Relaxed structures from a DFT study of the 180° domain wall on (010) in polar orthorhombic (Pca21) Hf0.889La0.056Ta0.056O2

They can include metastable forms and reference structures, such as a clean host or a free molecule. Learned potentials proposed many of the starting structures, and made any amorphous part.

The alloy with the wall at one place (Hf64La4O144Ta4), relaxed in r2SCAN+rVV10:
216
Lattice="5.0728 5.2524 0 -5.0728 5.2524 0 0.391 -0.4642 45.7663" pbc="T T T"
O -1.32 6.94 0.054
O 1.367 3.605 0.253
O 1.319 8.877 0.292
Hf -2.462 5.215 1.175
Hf 2.558 5.189 1.187
Hf 0.178 2.315 1.336
Hf 0.224 7.487 1.345
O 4.376 5.718 1.866
O -0.597 5.607 2.145
O -3.3 6.787 2.389
O 1.885 6.831 2.359
O -2.961 4.172 2.823
O -0.824 8.299 2.784
O 1.885 4.26 2.889
O -0.574 3.022 3.043
La 0.117 10.268 3.828
Hf 0.116 4.903 3.93
Hf -2.423 2.593 4.018
Hf -2.444 7.846 4.001
O -1.098 6.456 4.896
O 1.402 6.247 4.954
O -1.174 1.367 5.126
O -3.527 6.299 5.144
O 1.323 3.652 5.294
O -1.178 3.956 5.356
O 1.461 8.891 5.416
O -1.237 8.986 5.41
Hf 0.118 7.531 6.319
Hf 0.173 2.297 6.412
Ta -2.381 5.225 6.354
Hf 2.671 5.234 6.351
O -0.665 5.737 7.285
O 4.494 5.747 7.345
O 1.911 6.966 7.343
O -3.066 6.938 7.375
O -3.063 4.385 7.921
O -0.598 3.122 8.042
O 1.896 4.294 7.963
O -0.557 8.383 8.03
Hf -2.409 2.544 9.045
Hf 2.694 2.62 9.047
Hf 0.117 4.889 9.036
Hf 0.14 10.163 9.044
O 1.415 6.234 9.878
O -1.115 1.208 10.021
O -3.651 6.279 9.999
O -1.116 6.473 9.977
O 1.394 8.901 10.277
O 1.411 3.681 10.381
O -1.136 3.85 10.388
O -1.13 9.13 10.364
Hf 0.179 2.29 11.394
Hf -2.378 5.245 11.395
Hf 2.662 5.231 11.378
Hf 0.109 7.545 11.356
O 1.863 6.969 12.121
O -3.088 7.052 12.343
O -0.644 5.856 12.45
O 4.397 5.931 12.529
O -0.313 3.304 13.003
O -3.207 4.439 12.964
O -0.558 8.447 13.012
O 2.08 4.532 13.16
La -2.237 2.337 14.033
Hf 0.232 4.981 14.12
Hf -2.29 7.77 14.078
Hf 0.22 10.172 14.123
O -3.55 6.212 15.229
O -1.057 6.523 15.23
O 1.453 3.487 15.319
O 3.952 3.862 15.307
O -1.021 3.989 15.398
O 1.372 8.82 15.358
O 1.386 6.14 15.528
O -0.967 1.043 15.585
Hf -2.47 4.925 16.506
Hf 0.119 7.714 16.522
Hf 0.132 2.512 16.56
Hf 2.684 4.883 16.562
O -1.637 3.076 17.565
O 0.946 4.241 17.638
O -4.148 4.273 17.625
O -1.606 8.343 17.597
O 0.964 1.596 18.167
O -1.573 5.751 18.151
O 0.917 6.897 18.222
O 3.434 5.711 18.271
Hf 0.142 -0.107 19.222
Hf 0.16 5.162 19.195
Hf -2.381 7.462 19.204
Hf 2.691 7.477 19.194
O 1.434 3.561 20.234
O -1.113 3.808 20.212
O 1.431 8.823 20.243
O 3.96 3.794 20.283
O -1.136 1.191 20.607
O -3.674 6.195 20.579
O 1.401 6.21 20.599
O -1.146 6.424 20.609
Hf -2.394 4.833 21.549
Hf 0.164 7.775 21.545
Hf 0.148 2.548 21.552
Hf 2.665 4.865 21.551
O 0.827 4.334 22.529
O 3.351 3.044 22.645
O -1.662 3.103 22.577
O 0.848 9.542 22.564
O 0.963 1.68 23.239
O 3.442 5.712 23.232
O 0.868 6.927 23.244
O -1.72 5.731 23.294
Hf 0.172 -0.072 24.224
Hf 0.168 5.16 24.238
Ta -2.352 7.45 24.238
Hf 2.688 7.456 24.241
O 1.489 3.529 25.035
O 3.962 3.748 25.152
O -1.09 3.784 25.228
O 1.437 8.857 25.214
O -1.098 1.157 25.591
O 1.442 6.206 25.564
O -3.616 6.262 25.573
O -1.132 6.466 25.567
Hf 0.172 2.542 26.57
Hf -2.417 4.824 26.587
Hf 2.761 4.833 26.569
Hf 0.164 7.833 26.597
O 0.968 4.273 27.279
O -4.283 4.407 27.5
O 3.442 3.107 27.612
O -1.58 3.186 27.661
O -1.933 5.797 28.243
O 0.974 7.075 28.213
O 3.352 5.715 28.3
O 0.751 1.789 28.361
La 0.126 5.058 29.203
Hf 0.127 -0.073 29.301
Hf 2.653 2.217 29.331
Hf 2.702 7.468 29.337
O 1.369 8.887 30.243
O 3.928 3.798 30.329
O -1.238 3.663 30.444
O 1.46 3.479 30.459
O 1.379 0.929 30.666
O -1.105 1.113 30.688
O 1.481 6.343 30.778
O -1.217 6.453 30.764
Hf 0.144 7.787 31.627
Hf 0.125 2.498 31.717
Hf -2.438 4.839 31.676
Hf 2.652 4.85 31.686
O 0.809 4.33 32.664
O 0.842 9.537 32.661
O 3.319 3.042 32.774
O -1.643 3.129 32.778
O 0.824 6.941 33.333
O 0.968 1.651 33.373
O -1.747 5.735 33.438
O 3.416 5.699 33.355
Hf 0.091 5.169 34.33
Hf 0.162 -0.091 34.361
Ta 2.712 2.202 34.399
Hf 2.636 7.479 34.353
O 4.023 3.619 35.225
O 1.407 3.455 35.265
O -1.098 3.835 35.43
O 1.449 8.883 35.383
O -1.051 1.251 35.593
O 1.284 6.287 35.633
O 1.434 0.939 35.753
O -1.202 6.438 35.76
Hf 0.148 2.504 36.73
Hf 0.198 7.769 36.731
Hf -2.372 4.809 36.772
La 2.698 4.91 36.832
O -1.743 2.945 37.709
O 0.643 4.194 37.776
O -1.509 8.174 37.844
O 0.872 9.511 37.775
O 1.005 6.806 38.403
O 0.957 1.637 38.455
O -1.676 5.597 38.531
O 3.56 5.713 38.729
Hf 0.267 -0.087 39.495
Hf 2.755 2.161 39.46
Hf 0.192 5.15 39.455
Hf 2.765 7.436 39.5
O 1.51 3.59 40.439
O -1.032 3.746 40.467
O 4.074 3.755 40.483
O 1.502 8.822 40.556
O 1.488 6.201 40.847
O -1.029 6.382 40.832
O 1.503 0.949 40.898
O -1.017 1.171 40.953
Hf 0.261 2.533 41.833
Hf -2.273 4.814 41.803
Hf 2.801 4.822 41.758
Hf 0.213 7.739 41.841
O 3.514 3.103 42.82
O -1.509 3.159 42.885
O 1.074 4.254 42.872
O -4.052 4.287 43.003
O -1.522 5.783 43.421
O 3.585 5.761 43.434
O 0.969 1.692 43.546
O 0.989 6.957 43.531
Ta 0.113 -0.045 44.418
Hf 0.156 5.129 44.407
Hf 2.823 2.199 44.521
Hf 2.788 7.502 44.555
O 4.129 3.869 45.325
O -0.963 3.807 45.478
O -3.46 5.749 45.628
O -0.869 1.293 45.681
O 1.679 5.761 45.659

The alloy with the wall at one place (Hf64La4O144Ta4), relaxed in r2SCAN+rVV10:
216
Lattice="5.0728 5.2524 0 -5.0728 5.2524 0 0.391 -0.4642 45.7663" pbc="T T T"
O -1.359 6.945 0.069
O 1.326 3.588 0.275
O 1.281 8.861 0.319
Hf -2.499 5.19 1.19
Hf 2.514 5.165 1.203
Hf 0.152 2.283 1.356
Hf 0.192 7.459 1.359
O 4.34 5.682 1.868
O -0.625 5.563 2.144
O -3.332 6.746 2.4
O 1.849 6.795 2.372
O -2.989 4.136 2.838
O -0.859 8.252 2.803
O 1.852 4.218 2.902
O -0.61 2.977 3.059
La 0.075 10.218 3.836
Hf 0.074 4.853 3.939
Hf -2.461 2.55 4.035
Hf -2.482 7.798 4.019
O -1.139 6.399 4.901
O 1.363 6.195 4.96
O -1.216 1.311 5.13
O -3.565 6.244 5.146
O 1.28 3.6 5.305
O -1.22 3.898 5.364
O 1.418 8.838 5.429
O -1.276 8.925 5.421
Hf 0.079 7.463 6.325
Hf 0.135 2.229 6.417
Ta -2.423 5.164 6.367
Hf 2.631 5.174 6.36
O -0.697 5.663 7.284
O 4.471 5.669 7.335
O 1.877 6.903 7.345
O -3.098 6.873 7.374
O -3.097 4.317 7.935
O -0.642 3.045 8.049
O 1.861 4.225 7.971
O -0.598 8.307 8.039
Hf 0.069 4.798 9.044
Hf 0.086 10.072 9.047
Hf 2.614 7.722 9.059
Hf -2.424 7.796 9.057
O 1.354 6.165 9.871
O -3.702 6.204 9.984
O -1.168 6.369 9.957
O 3.906 6.354 9.987
O 1.345 8.832 10.293
O 1.36 3.606 10.377
O -1.178 3.731 10.413
O -1.174 9.016 10.386
Hf 0.15 2.17 11.38
Hf 2.626 5.15 11.372
Hf -2.416 5.172 11.379
Hf 0.068 7.424 11.357
O 1.871 6.907 12.079
O -3.037 6.999 12.281
O -0.597 5.681 12.373
O 4.404 5.774 12.437
O -3.229 4.409 12.988
O -0.282 3.114 13.063
O -0.533 8.303 13.084
O 2.076 4.392 13.16
La 2.705 7.657 14.008
Hf 2.683 2.513 14.082
Hf 0.168 4.806 14.123
Hf 0.129 10.046 14.123
O -3.611 6.217 15.029
O -1.113 6.37 15.065
O 1.364 6.071 15.242
O 4.061 6.231 15.225
O 1.453 3.52 15.473
O -1.029 3.784 15.542
O -1.134 8.924 15.475
O 1.349 8.931 15.584
Hf -2.377 5.122 16.426
Hf 0.196 2.15 16.461
Hf 2.725 5.073 16.485
Hf 0.159 7.405 16.453
O -0.574 5.683 17.498
O 4.521 5.654 17.547
O -3.09 6.857 17.473
O 2 6.876 17.465
O -0.506 3.012 18.17
O 2.005 4.223 18.176
O -3.018 4.257 18.189
O -0.531 8.274 18.168
Hf -2.324 2.467 19.11
Hf 0.189 4.773 19.113
Hf -2.324 7.716 19.139
Hf 0.228 10.011 19.142
O 1.455 6.126 20.128
O -1.075 1.106 20.167
O -3.603 6.125 20.198
O -1.076 6.351 20.165
O 1.49 3.488 20.516
O -1.041 3.729 20.516
O 1.495 8.723 20.504
O -1.037 8.979 20.526
Hf 2.737 5.088 21.448
Hf 0.187 2.161 21.476
Hf -2.324 5.046 21.473
Hf 0.207 7.386 21.485
O -0.585 5.643 22.539
O 4.486 5.672 22.549
O 1.946 6.758 22.527
O -3.064 6.8 22.602
O -0.547 2.989 23.137
O -3.131 4.123 23.086
O 2.055 4.108 23.101
O -0.6 8.205 23.176
Hf 0.334 4.783 24.088
Hf 0.284 10.055 24.106
Hf -2.321 2.407 24.177
Ta -2.305 7.65 24.153
O -3.512 6.068 25.114
O 1.555 6.067 25.119
O 1.436 3.261 25.268
O -1.133 3.997 25.331
O 3.892 3.988 25.317
O -1.113 6.643 25.405
O 1.408 8.645 25.44
O -1.07 1.326 25.511
Hf -2.482 4.994 26.548
Hf 2.69 5.09 26.57
Hf -0.006 2.65 26.689
Hf -0.066 7.923 26.716
O 0.905 4.459 27.252
O -4.269 4.567 27.552
O -1.585 3.432 27.787
O 3.421 3.427 27.777
O -1.777 6.134 28.045
O 1.048 7.133 28.123
O 3.438 5.996 28.239
O 0.814 1.899 28.358
La 0.066 5.163 29.19
Hf 0.067 0.032 29.311
Hf 2.623 2.354 29.361
Hf 2.656 7.607 29.374
O 1.296 8.975 30.262
O 3.872 3.936 30.391
O 1.402 3.59 30.48
O -1.291 3.799 30.489
O 1.339 1.018 30.664
O -1.155 1.245 30.702
O 1.427 6.445 30.775
O -1.266 6.564 30.759
Hf 0.077 2.604 31.743
Hf -2.496 4.947 31.708
Hf 2.586 4.966 31.713
Hf 0.089 7.885 31.658
O 0.768 4.418 32.696
O 0.802 9.622 32.689
O 3.27 3.13 32.799
O -1.686 3.219 32.806
O 0.789 7.02 33.346
O 0.928 1.729 33.383
O 3.379 5.788 33.374
O -1.78 5.826 33.451
Hf 0.116 -0.01 34.386
Ta 2.668 2.288 34.419
Hf 0.042 5.25 34.36
Hf 2.595 7.561 34.375
O 3.979 3.696 35.246
O 1.358 3.527 35.285
O 1.401 8.955 35.402
O -1.144 3.909 35.451
O -1.096 1.324 35.614
O 1.241 6.36 35.651
O 1.391 1.012 35.77
O -1.247 6.512 35.776
Hf 0.103 2.568 36.756
Hf -2.42 4.876 36.79
La 2.65 4.978 36.849
Hf 0.153 7.836 36.754
O -1.79 3.004 37.725
O 0.6 4.254 37.792
O 0.828 9.572 37.79
O 3.514 2.982 37.859
O 0.96 6.862 38.42
O 0.913 1.69 38.472
O -1.716 5.653 38.545
O 3.519 5.767 38.742
Hf 0.222 -0.036 39.516
Hf 2.715 2.211 39.476
Hf 0.15 5.201 39.476
Hf 2.724 7.485 39.516
O 1.465 3.635 40.45
O -1.074 3.788 40.476
O 4.03 3.797 40.494
O 1.455 8.866 40.563
O -1.071 6.422 40.846
O 1.464 0.993 40.911
O 1.448 6.246 40.862
O -1.058 1.208 40.968
Hf 0.219 2.569 41.849
Hf -2.318 4.846 41.812
Hf 2.756 4.856 41.769
Hf 0.171 7.778 41.859
O 3.461 3.129 42.826
O -1.565 3.182 42.885
O 1.025 4.286 42.876
O -4.102 4.317 43.005
O -1.566 5.809 43.427
O 3.538 5.787 43.446
O 0.941 6.986 43.548
O 0.923 1.719 43.56
Ta 0.066 -0.026 44.431
Hf 0.109 5.151 44.416
Hf 2.784 2.211 44.531
Hf 2.751 7.514 44.564
O 4.082 3.877 45.319
O -1.019 3.819 45.458
O -3.496 5.735 45.631
O -0.903 1.305 45.699
O 1.645 5.748 45.664

The alloy with the wall at one place (Hf64La4O144Ta4), relaxed in r2SCAN+rVV10:
216
Lattice="5.0728 5.2524 0 -5.0728 5.2524 0 0.391 -0.4642 45.7663" pbc="T T T"
O -1.342 6.937 0.061
O 1.344 3.59 0.264
O 1.298 8.862 0.305
Hf -2.489 5.198 1.183
Hf 2.529 5.171 1.195
Hf 0.157 2.296 1.346
Hf 0.201 7.47 1.353
O 4.352 5.694 1.865
O -0.62 5.582 2.148
O -3.326 6.763 2.396
O 1.86 6.809 2.366
O -2.991 4.153 2.835
O -0.854 8.268 2.796
O 1.855 4.237 2.899
O -0.607 2.993 3.052
La 0.076 10.24 3.834
Hf 0.075 4.873 3.938
Hf -2.461 2.569 4.028
Hf -2.482 7.818 4.011
O -1.143 6.421 4.903
O 1.359 6.22 4.959
O -1.218 1.334 5.131
O -3.57 6.269 5.149
O 1.281 3.623 5.304
O -1.221 3.922 5.364
O 1.418 8.862 5.429
O -1.278 8.951 5.421
Hf 0.073 7.492 6.326
Hf 0.128 2.26 6.419
Ta -2.429 5.19 6.365
Hf 2.626 5.2 6.358
O -0.706 5.695 7.288
O 4.46 5.701 7.34
O 1.869 6.932 7.348
O -3.108 6.903 7.378
O -3.108 4.351 7.938
O 1.849 4.26 7.974
O -0.608 8.339 8.043
O -0.652 3.077 8.053
Hf 0.054 4.835 9.047
Hf 2.633 2.582 9.056
Hf 2.599 7.76 9.058
Hf 0.072 10.11 9.051
O 1.337 6.205 9.877
O -3.721 6.245 9.992
O -1.185 6.409 9.964
O 3.888 6.395 9.994
O 1.33 8.87 10.299
O 1.344 3.646 10.382
O -1.195 3.774 10.419
O -1.191 9.059 10.39
Hf 0.129 2.217 11.387
Hf -2.436 5.216 11.384
Hf 2.605 5.195 11.375
Hf 0.045 7.469 11.364
O 1.846 6.95 12.088
O -3.059 7.046 12.289
O -0.622 5.728 12.383
O 4.378 5.824 12.446
O -3.259 4.462 12.996
O -0.307 3.161 13.074
O -0.559 8.352 13.094
O 2.049 4.444 13.17
La 2.673 7.713 14.015
Hf 2.651 2.569 14.088
Hf 0.138 4.858 14.131
Hf 0.097 10.101 14.131
O -3.647 6.276 15.041
O -1.148 6.426 15.076
O 4.025 6.288 15.236
O 1.329 6.131 15.252
O 1.42 3.579 15.487
O -1.168 8.983 15.486
O -1.063 3.841 15.556
O 1.317 8.99 15.597
Hf -2.413 5.186 16.436
Hf 0.158 2.213 16.473
Hf 2.688 5.135 16.494
Hf 0.122 7.467 16.463
O -0.606 5.743 17.507
O -3.121 6.927 17.48
O 1.968 6.944 17.473
O 4.486 5.717 17.556
O -0.542 3.074 18.193
O -3.063 4.33 18.209
O 1.959 4.298 18.198
O -0.572 8.339 18.182
Hf -2.379 2.544 19.125
Hf 0.138 4.843 19.132
Hf 2.693 2.547 19.152
Hf 0.175 10.08 19.159
O 1.409 6.212 20.14
O -1.134 1.166 20.168
O -3.654 6.219 20.201
O -1.13 6.42 20.154
O -1.103 3.787 20.531
O 3.972 3.79 20.533
O 1.442 8.818 20.539
O 1.44 3.585 20.566
Hf 0.132 2.219 21.471
Hf -2.367 5.136 21.483
Hf 2.691 5.169 21.476
Hf 0.152 7.449 21.481
O -0.529 5.668 22.458
O 4.525 5.709 22.495
O 1.951 6.89 22.518
O 2.021 1.699 22.578
O -0.564 3.074 23.166
O -3.137 4.284 23.158
O 2.037 4.273 23.23
O -0.655 8.317 23.174
Hf -2.373 2.534 24.169
Ta 2.668 2.539 24.167
Hf 0.15 4.841 24.161
Hf 0.135 10.07 24.155
O -1.168 6.481 24.973
O -3.652 6.227 25.098
O -1.129 1.145 25.155
O 1.393 6.195 25.198
O 1.44 3.502 25.479
O 3.932 3.744 25.52
O -1.126 3.808 25.478
O 1.407 8.81 25.502
Hf 0.136 2.18 26.536
Hf -2.458 5.136 26.498
Hf 2.708 5.147 26.533
Hf 0.129 7.467 26.523
O -0.716 5.761 27.255
O 4.498 5.636 27.489
O 1.857 1.57 27.599
O 1.839 6.752 27.678
O -0.687 2.999 28.102
O 2.186 4.115 28.123
O -3.122 4.239 28.15
O -0.478 8.172 28.314
La 0.261 5.079 29.155
Hf 0.208 10.161 29.232
Hf 2.74 2.445 29.256
Hf -2.328 2.51 29.261
O -1.018 1.228 30.344
O -3.608 6.144 30.368
O 1.397 8.817 30.441
O 1.479 3.424 30.528
O -1.191 3.86 30.505
O 3.952 3.944 30.501
O 1.554 6.381 30.683
O -1.174 6.532 30.677
Hf 0.057 2.488 31.668
Hf 2.604 4.929 31.707
Hf -2.446 4.969 31.662
Hf 0.137 7.783 31.681
O -4.171 4.311 32.717
O 0.849 4.345 32.684
O 3.373 3.093 32.824
O -1.597 3.188 32.782
O 3.548 5.818 33.237
O 1.056 1.656 33.278
O 0.925 6.922 33.309
O -1.665 5.799 33.413
Hf 0.109 5.178 34.334
Hf 2.663 7.543 34.341
Hf 0.185 -0.059 34.353
Ta 2.728 2.241 34.393
O 4.037 3.674 35.24
O 1.407 3.47 35.264
O -1.091 3.873 35.443
O 1.464 8.9 35.397
O -1.051 1.287 35.568
O 1.293 6.311 35.627
O 1.436 0.961 35.736
O -1.198 6.475 35.76
Hf 0.147 2.524 36.735
Hf 0.204 7.792 36.731
Hf -2.373 4.839 36.776
La 2.7 4.941 36.832
O -1.737 2.966 37.712
O 0.654 4.207 37.781
O 0.881 9.532 37.782
O -1.504 8.201 37.851
O 0.963 1.648 38.449
O 1.008 6.822 38.402
O -1.669 5.618 38.531
O 3.565 5.737 38.727
Hf 0.264 -0.072 39.499
Hf 2.755 2.18 39.459
Hf 0.191 5.165 39.457
Hf 2.762 7.454 39.501
O 1.503 3.602 40.442
O -1.037 3.761 40.469
O 4.068 3.771 40.487
O 1.494 8.834 40.559
O 1.482 6.215 40.849
O -1.035 6.394 40.835
O 1.497 0.963 40.898
O -1.026 1.183 40.957
Hf 0.252 2.544 41.837
Hf -2.283 4.823 41.803
Hf 2.79 4.831 41.76
Hf 0.202 7.751 41.846
O 3.497 3.108 42.821
O -1.526 3.165 42.886
O 1.058 4.264 42.873
O -4.069 4.295 43.005
O -1.541 5.791 43.423
O 3.565 5.769 43.438
O 0.97 6.963 43.538
O 0.951 1.697 43.551
Ta 0.091 -0.044 44.422
Hf 0.133 5.131 44.41
Hf 2.805 2.2 44.524
Hf 2.771 7.503 44.558
O 4.103 3.868 45.322
O -0.993 3.809 45.472
O -3.481 5.737 45.631
O -0.887 1.293 45.687
O 1.658 5.75 45.664
